Relaxed structures from a DFT study of the etch step *NbF3 + *F → NbF4(g) (the Nb is an adatom, and takes F from the terrace) on Nb(110) with 7.3 F per nm² on its terrace

They can include metastable forms and reference structures, such as a clean host or a free molecule. Learned potentials proposed many of the starting structures, and made any amorphous part.

A slab (F12Nb65), relaxed in r2SCAN+rVV10 with the first 32 atoms held:
77
Lattice="11.4108 0 0 -3.8036 10.7582 0 0 0 22.5" pbc="T T F"
Nb 0.951 1.345 6
Nb 3.804 1.345 6
Nb 6.656 1.345 6
Nb 9.509 1.345 6
Nb 0 4.034 6
Nb 2.853 4.034 6
Nb 5.705 4.034 6
Nb 8.558 4.034 6
Nb -0.951 6.724 6
Nb 1.902 6.724 6
Nb 4.755 6.724 6
Nb 7.607 6.724 6
Nb -1.902 9.413 6
Nb 0.951 9.413 6
Nb 3.804 9.413 6
Nb 6.656 9.413 6
Nb 0 0 8.329
Nb 2.853 0 8.329
Nb 5.705 0 8.329
Nb 8.558 0 8.329
Nb -0.951 2.69 8.329
Nb 1.902 2.69 8.329
Nb 4.755 2.69 8.329
Nb 7.607 2.69 8.329
Nb -1.902 5.379 8.329
Nb 0.951 5.379 8.329
Nb 3.804 5.379 8.329
Nb 6.656 5.379 8.329
Nb -2.853 8.069 8.329
Nb 0 8.069 8.329
Nb 2.853 8.069 8.329
Nb 5.705 8.069 8.329
Nb 3.781 1.341 10.623
Nb 6.655 1.343 10.629
Nb 9.488 1.35 10.65
Nb 2.837 4.04 10.623
Nb 8.53 4.05 10.639
Nb 5.7 4.066 10.606
Nb 7.604 6.733 10.642
Nb 0.923 1.357 10.674
Nb -0.014 4.023 10.662
Nb -0.945 6.701 10.673
Nb 1.952 6.685 10.676
Nb 4.779 6.708 10.665
Nb -1.905 9.42 10.68
Nb 0.978 9.404 10.676
Nb 3.817 9.391 10.668
Nb 6.638 9.417 10.667
Nb 4.702 2.639 12.797
Nb 7.492 2.734 12.894
Nb 9.471 5.426 12.945
Nb 0.108 8 12.949
Nb -2.845 8.064 12.934
Nb 5.776 8.056 12.931
Nb 8.519 0.034 12.995
Nb 11.386 0 12.976
Nb 1.885 2.636 12.954
Nb 10.393 2.701 12.998
Nb 1.048 5.265 12.964
Nb 2.971 8.002 12.984
Nb 1.848 10.73 12.979
Nb -0.955 10.755 12.959
Nb 3.861 5.29 13.075
Nb 6.712 5.346 13.064
F -0.527 4.475 14.335
F -1.424 7.128 14.313
F 0.394 9.719 14.335
F -2.416 9.761 14.323
F 0.41 1.731 14.371
F 8.859 1.779 14.362
F 1.443 7.034 14.364
F 6.091 9.746 14.352
F 3.239 9.752 14.362
Nb 5.432 3.582 15.148
F 4.058 5.091 15.193
F 6.572 5.27 15.214
F 5.825 2.115 16.253

A slab (F12Nb65), relaxed in r2SCAN+rVV10 with the first 32 atoms held:
77
Lattice="11.4108 0 0 -3.8036 10.7582 0 0 0 22.5" pbc="T T F"
Nb 0.951 1.345 6
Nb 3.804 1.345 6
Nb 6.656 1.345 6
Nb 9.509 1.345 6
Nb 0 4.034 6
Nb 2.853 4.034 6
Nb 5.705 4.034 6
Nb 8.558 4.034 6
Nb -0.951 6.724 6
Nb 1.902 6.724 6
Nb 4.755 6.724 6
Nb 7.607 6.724 6
Nb -1.902 9.413 6
Nb 0.951 9.413 6
Nb 3.804 9.413 6
Nb 6.656 9.413 6
Nb 0 0 8.329
Nb 2.853 0 8.329
Nb 5.705 0 8.329
Nb 8.558 0 8.329
Nb -0.951 2.69 8.329
Nb 1.902 2.69 8.329
Nb 4.755 2.69 8.329
Nb 7.607 2.69 8.329
Nb -1.902 5.379 8.329
Nb 0.951 5.379 8.329
Nb 3.804 5.379 8.329
Nb 6.656 5.379 8.329
Nb -2.853 8.069 8.329
Nb 0 8.069 8.329
Nb 2.853 8.069 8.329
Nb 5.705 8.069 8.329
Nb 2.835 4.028 10.637
Nb 5.681 4.023 10.592
Nb 8.567 4.034 10.629
Nb 4.741 6.723 10.628
Nb 7.612 6.762 10.624
Nb 3.825 9.415 10.626
Nb 3.801 1.347 10.671
Nb 0.938 1.363 10.671
Nb 6.661 1.367 10.686
Nb 9.49 1.354 10.684
Nb -0.006 4.034 10.663
Nb -0.937 6.697 10.672
Nb 1.938 6.69 10.687
Nb -1.908 9.407 10.662
Nb 0.989 9.389 10.662
Nb 6.641 9.434 10.676
Nb 6.691 5.456 12.755
Nb 2.933 8.018 12.915
Nb 1.982 10.581 12.868
Nb 0.042 0.008 12.988
Nb 8.551 0.022 12.974
Nb 1.902 2.668 12.951
Nb 4.736 2.7 12.958
Nb 10.421 2.727 13.017
Nb 7.565 2.762 12.979
Nb 0.98 5.269 12.988
Nb 3.849 5.285 13.039
Nb -1.89 5.415 12.995
Nb 0.062 7.99 12.969
Nb -2.816 8.086 12.976
Nb 5.725 8.141 12.961
Nb -0.915 10.694 12.959
F 3.298 1.641 14.324
F 1.506 7.048 14.337
F 0.482 9.742 14.331
F 8.94 1.722 14.367
F 0.442 1.752 14.36
F -0.536 4.449 14.426
F -1.432 7.119 14.366
F -2.41 9.777 14.379
F 6.16 9.818 14.374
F 6.256 2.69 14.877
Nb 5.913 4.678 15.051
F 4.057 5.5 15.168
F 6.539 5.846 16.404

A slab (F12Nb65), relaxed in r2SCAN+rVV10 with the first 32 atoms held:
77
Lattice="11.4108 0 0 -3.8036 10.7582 0 0 0 22.5" pbc="T T F"
Nb 0.951 1.345 6
Nb 3.804 1.345 6
Nb 6.656 1.345 6
Nb 9.509 1.345 6
Nb 0 4.034 6
Nb 2.853 4.034 6
Nb 5.705 4.034 6
Nb 8.558 4.034 6
Nb -0.951 6.724 6
Nb 1.902 6.724 6
Nb 4.755 6.724 6
Nb 7.607 6.724 6
Nb -1.902 9.413 6
Nb 0.951 9.413 6
Nb 3.804 9.413 6
Nb 6.656 9.413 6
Nb 0 0 8.329
Nb 2.853 0 8.329
Nb 5.705 0 8.329
Nb 8.558 0 8.329
Nb -0.951 2.69 8.329
Nb 1.902 2.69 8.329
Nb 4.755 2.69 8.329
Nb 7.607 2.69 8.329
Nb -1.902 5.379 8.329
Nb 0.951 5.379 8.329
Nb 3.804 5.379 8.329
Nb 6.656 5.379 8.329
Nb -2.853 8.069 8.329
Nb 0 8.069 8.329
Nb 2.853 8.069 8.329
Nb 5.705 8.069 8.329
Nb 3.781 1.334 10.612
Nb 6.649 1.34 10.633
Nb 9.493 1.343 10.645
Nb 2.85 4.048 10.643
Nb 8.536 4.039 10.632
Nb 5.693 4.064 10.611
Nb 1.931 6.704 10.641
Nb 7.603 6.726 10.644
Nb 0.929 1.357 10.67
Nb -0.005 4.026 10.667
Nb -0.944 6.698 10.672
Nb 4.772 6.715 10.689
Nb -1.906 9.412 10.683
Nb 0.962 9.407 10.662
Nb 3.809 9.392 10.674
Nb 6.645 9.415 10.654
Nb 4.678 2.619 12.778
Nb 1.876 2.62 12.94
Nb 7.496 2.733 12.893
Nb 1.037 5.304 12.912
Nb 9.478 5.392 12.95
Nb -2.84 8.047 12.938
Nb 0.126 7.982 12.949
Nb -0.964 10.755 12.95
Nb 8.537 0.03 12.982
Nb 10.39 2.665 12.986
Nb 6.721 5.319 13.013
Nb 2.885 8.042 12.962
Nb 5.803 8.058 12.984
Nb 1.832 10.73 12.973
Nb 7.575 10.724 12.979
Nb 3.769 5.355 13.154
F -0.468 4.449 14.307
F -1.412 7.087 14.316
F -2.403 9.738 14.318
F 0.36 9.705 14.335
F 3.241 9.773 14.337
F 0.4 1.71 14.364
F 8.84 1.762 14.36
F 4.348 7.23 14.375
F 6.083 9.797 14.384
Nb 5.525 3.562 15.118
F 6.441 5.381 15.15
F 3.964 4.822 15.269
F 6.065 2.13 16.207

A slab (F8Nb64), relaxed in r2SCAN+rVV10 with the first 32 atoms held:
72
Lattice="11.4108 0 0 -3.8036 10.7582 0 0 0 22.5" pbc="T T F"
Nb 0.951 1.345 6
Nb 3.804 1.345 6
Nb 6.656 1.345 6
Nb 9.509 1.345 6
Nb 0 4.034 6
Nb 2.853 4.034 6
Nb 5.705 4.034 6
Nb 8.558 4.034 6
Nb -0.951 6.724 6
Nb 1.902 6.724 6
Nb 4.755 6.724 6
Nb 7.607 6.724 6
Nb -1.902 9.413 6
Nb 0.951 9.413 6
Nb 3.804 9.413 6
Nb 6.656 9.413 6
Nb 0 0 8.329
Nb 2.853 0 8.329
Nb 5.705 0 8.329
Nb 8.558 0 8.329
Nb -0.951 2.69 8.329
Nb 1.902 2.69 8.329
Nb 4.755 2.69 8.329
Nb 7.607 2.69 8.329
Nb -1.902 5.379 8.329
Nb 0.951 5.379 8.329
Nb 3.804 5.379 8.329
Nb 6.656 5.379 8.329
Nb -2.853 8.069 8.329
Nb 0 8.069 8.329
Nb 2.853 8.069 8.329
Nb 5.705 8.069 8.329
Nb 3.791 1.347 10.647
Nb 6.636 1.36 10.646
Nb 2.867 4.019 10.637
Nb 5.709 4.032 10.622
Nb 8.536 4.048 10.646
Nb 1.947 6.692 10.626
Nb 4.774 6.716 10.636
Nb 7.601 6.735 10.646
Nb 0.926 1.352 10.686
Nb 9.481 1.365 10.661
Nb -0.001 4.026 10.676
Nb -0.935 6.703 10.682
Nb -1.902 9.414 10.71
Nb 0.976 9.405 10.682
Nb 3.811 9.416 10.676
Nb 6.642 9.434 10.685
Nb 2.862 0.005 12.944
Nb 1.91 2.624 12.95
Nb 4.718 2.665 12.874
Nb 7.505 2.761 12.888
Nb 1.073 5.289 12.934
Nb 3.885 5.323 12.863
Nb 6.667 5.422 12.875
Nb 0.194 7.931 12.928
Nb 2.978 7.984 12.933
Nb 8.555 8.058 12.945
Nb 5.645 0.01 12.96
Nb 11.396 0.011 12.986
Nb 8.511 0.071 12.999
Nb 10.375 2.711 12.999
Nb 9.478 5.432 12.96
Nb 5.771 8.082 12.95
F -0.462 4.486 14.32
F -1.384 7.157 14.298
F 0.397 9.677 14.298
F 3.223 9.698 14.321
F -2.392 9.759 14.313
F 0.406 1.776 14.366
F 8.856 1.806 14.376
F 6.069 9.783 14.366

A slab (F12Nb65), relaxed in r2SCAN+rVV10 with the first 32 atoms held:
77
Lattice="11.4108 0 0 -3.8036 10.7582 0 0 0 22.5" pbc="T T F"
Nb 0.951 1.345 6
Nb 3.804 1.345 6
Nb 6.656 1.345 6
Nb 9.509 1.345 6
Nb 0 4.034 6
Nb 2.853 4.034 6
Nb 5.705 4.034 6
Nb 8.558 4.034 6
Nb -0.951 6.724 6
Nb 1.902 6.724 6
Nb 4.755 6.724 6
Nb 7.607 6.724 6
Nb -1.902 9.413 6
Nb 0.951 9.413 6
Nb 3.804 9.413 6
Nb 6.656 9.413 6
Nb 0 0 8.329
Nb 2.853 0 8.329
Nb 5.705 0 8.329
Nb 8.558 0 8.329
Nb -0.951 2.69 8.329
Nb 1.902 2.69 8.329
Nb 4.755 2.69 8.329
Nb 7.607 2.69 8.329
Nb -1.902 5.379 8.329
Nb 0.951 5.379 8.329
Nb 3.804 5.379 8.329
Nb 6.656 5.379 8.329
Nb -2.853 8.069 8.329
Nb 0 8.069 8.329
Nb 2.853 8.069 8.329
Nb 5.705 8.069 8.329
Nb -0.035 4.003 10.582
Nb 2.85 4.027 10.635
Nb 5.667 4.055 10.647
Nb 1.927 6.738 10.632
Nb 4.73 6.727 10.646
Nb -1.866 9.388 10.645
Nb 3.805 9.43 10.618
Nb 0.958 1.333 10.665
Nb 3.804 1.338 10.684
Nb 9.497 1.35 10.687
Nb 6.643 1.363 10.651
Nb 8.523 4.047 10.67
Nb -0.931 6.721 10.653
Nb 7.595 6.713 10.67
Nb 0.983 9.395 10.684
Nb 6.669 9.39 10.677
Nb 0.924 5.299 12.748
Nb 10.418 2.713 12.944
Nb 9.53 5.288 12.942
Nb -2.736 8.01 12.904
Nb 5.675 8.093 12.936
Nb -3.67 10.674 12.946
Nb 4.741 10.736 12.945
Nb 1.828 2.649 12.96
Nb 4.69 2.735 12.963
Nb 7.533 2.691 12.991
Nb 6.594 5.393 12.962
Nb 2.934 8.051 13.016
Nb -0.934 10.709 12.96
Nb 2.026 10.71 12.952
Nb 3.794 5.333 13.094
Nb 0.006 8.023 13.177
F 0.343 1.66 14.319
F 3.265 1.67 14.31
F 6.024 1.7 14.345
F 8.986 1.678 14.309
F 7.185 7.132 14.271
F 6.198 9.783 14.306
F 8.011 4.457 14.353
F 0.544 9.897 14.36
F 2.662 7.818 15.086
F 3.479 5.426 15.218
Nb 1.553 6.072 15.162
F 0.157 7.506 15.306
F 0.805 4.754 16.275

A slab (F12Nb65), relaxed in r2SCAN+rVV10 with the first 32 atoms held:
77
Lattice="11.4108 0 0 -3.8036 10.7582 0 0 0 22.5" pbc="T T F"
Nb 0.951 1.345 6
Nb 3.804 1.345 6
Nb 6.656 1.345 6
Nb 9.509 1.345 6
Nb 0 4.034 6
Nb 2.853 4.034 6
Nb 5.705 4.034 6
Nb 8.558 4.034 6
Nb -0.951 6.724 6
Nb 1.902 6.724 6
Nb 4.755 6.724 6
Nb 7.607 6.724 6
Nb -1.902 9.413 6
Nb 0.951 9.413 6
Nb 3.804 9.413 6
Nb 6.656 9.413 6
Nb 0 0 8.329
Nb 2.853 0 8.329
Nb 5.705 0 8.329
Nb 8.558 0 8.329
Nb -0.951 2.69 8.329
Nb 1.902 2.69 8.329
Nb 4.755 2.69 8.329
Nb 7.607 2.69 8.329
Nb -1.902 5.379 8.329
Nb 0.951 5.379 8.329
Nb 3.804 5.379 8.329
Nb 6.656 5.379 8.329
Nb -2.853 8.069 8.329
Nb 0 8.069 8.329
Nb 2.853 8.069 8.329
Nb 5.705 8.069 8.329
Nb 6.635 1.363 10.648
Nb -0.003 4.048 10.621
Nb 5.657 4.064 10.64
Nb 1.908 6.718 10.645
Nb 4.747 6.728 10.626
Nb 3.779 9.397 10.642
Nb 0.961 1.322 10.659
Nb 3.803 1.344 10.676
Nb 9.493 1.343 10.679
Nb 2.839 4.033 10.65
Nb 8.529 4.048 10.657
Nb -0.923 6.72 10.653
Nb 7.612 6.721 10.662
Nb -1.849 9.377 10.657
Nb 0.969 9.401 10.678
Nb 6.679 9.389 10.675
Nb 8.546 0.001 12.919
Nb 1.833 2.598 12.926
Nb 10.394 2.674 12.901
Nb 0.926 5.281 12.915
Nb 9.521 5.302 12.881
Nb -2.74 8.025 12.939
Nb 5.725 8.086 12.924
Nb 4.706 2.726 12.957
Nb 7.529 2.704 12.979
Nb 6.6 5.403 12.959
Nb 2.919 8.04 12.959
Nb -3.665 10.645 12.954
Nb -0.931 10.719 12.973
Nb 2.003 10.751 12.955
Nb 3.851 5.362 13.063
Nb 0.049 8.021 13.19
F 0.328 1.681 14.303
F 3.27 1.692 14.32
F 8.982 1.685 14.296
F 8.036 4.479 14.328
F 7.19 7.123 14.295
F 6.149 9.786 14.301
F 6.039 1.72 14.365
F 0.558 9.933 14.368
Nb 1.916 6.554 15.044
F 0.937 4.777 15.087
F 3.61 5.439 15.198
F 3.034 8.233 15.172
F 0.233 7.594 15.344

A slab (F12Nb65), relaxed in r2SCAN+rVV10 with the first 32 atoms held:
77
Lattice="11.4108 0 0 -3.8036 10.7582 0 0 0 22.5" pbc="T T F"
Nb 0.951 1.345 6
Nb 3.804 1.345 6
Nb 6.656 1.345 6
Nb 9.509 1.345 6
Nb 0 4.034 6
Nb 2.853 4.034 6
Nb 5.705 4.034 6
Nb 8.558 4.034 6
Nb -0.951 6.724 6
Nb 1.902 6.724 6
Nb 4.755 6.724 6
Nb 7.607 6.724 6
Nb -1.902 9.413 6
Nb 0.951 9.413 6
Nb 3.804 9.413 6
Nb 6.656 9.413 6
Nb 0 0 8.329
Nb 2.853 0 8.329
Nb 5.705 0 8.329
Nb 8.558 0 8.329
Nb -0.951 2.69 8.329
Nb 1.902 2.69 8.329
Nb 4.755 2.69 8.329
Nb 7.607 2.69 8.329
Nb -1.902 5.379 8.329
Nb 0.951 5.379 8.329
Nb 3.804 5.379 8.329
Nb 6.656 5.379 8.329
Nb -2.853 8.069 8.329
Nb 0 8.069 8.329
Nb 2.853 8.069 8.329
Nb 5.705 8.069 8.329
Nb -0.016 4.04 10.641
Nb 8.562 4.055 10.635
Nb -0.929 6.708 10.632
Nb 1.891 6.737 10.641
Nb 7.633 6.714 10.639
Nb -1.883 9.392 10.639
Nb 0.933 9.402 10.635
Nb 0.955 1.348 10.67
Nb 9.534 1.327 10.665
Nb 3.774 1.37 10.667
Nb 6.645 1.353 10.679
Nb 2.795 4.075 10.653
Nb 5.672 4.054 10.667
Nb 4.753 6.72 10.67
Nb 3.828 9.395 10.665
Nb 6.728 9.363 10.686
Nb 2.906 0 12.884
Nb 5.705 0.03 12.905
Nb 10.424 2.628 12.92
Nb 7.579 2.679 12.905
Nb 6.674 5.329 12.883
Nb 2.899 8.124 12.92
Nb 1.837 2.731 12.977
Nb 4.685 2.738 12.983
Nb 9.507 5.307 12.971
Nb 3.743 5.426 12.977
Nb 5.824 8.003 12.99
Nb 0.067 8.094 12.971
Nb -3.702 10.668 12.99
Nb 4.87 10.676 12.952
Nb 0.968 5.366 13.091
Nb -2.709 7.966 13.066
F 3.194 1.649 14.328
F 0.404 1.658 14.339
F 6.128 1.718 14.295
F 8.94 1.685 14.299
F 5.215 4.508 14.329
F 4.276 7.135 14.339
F 3.293 9.836 14.299
F 6.184 9.748 14.409
Nb -0.926 6.705 15.07
F 9.433 4.982 15.166
F 0.735 5.531 15.222
F 0.348 8.273 15.166
F -2.568 7.868 15.271
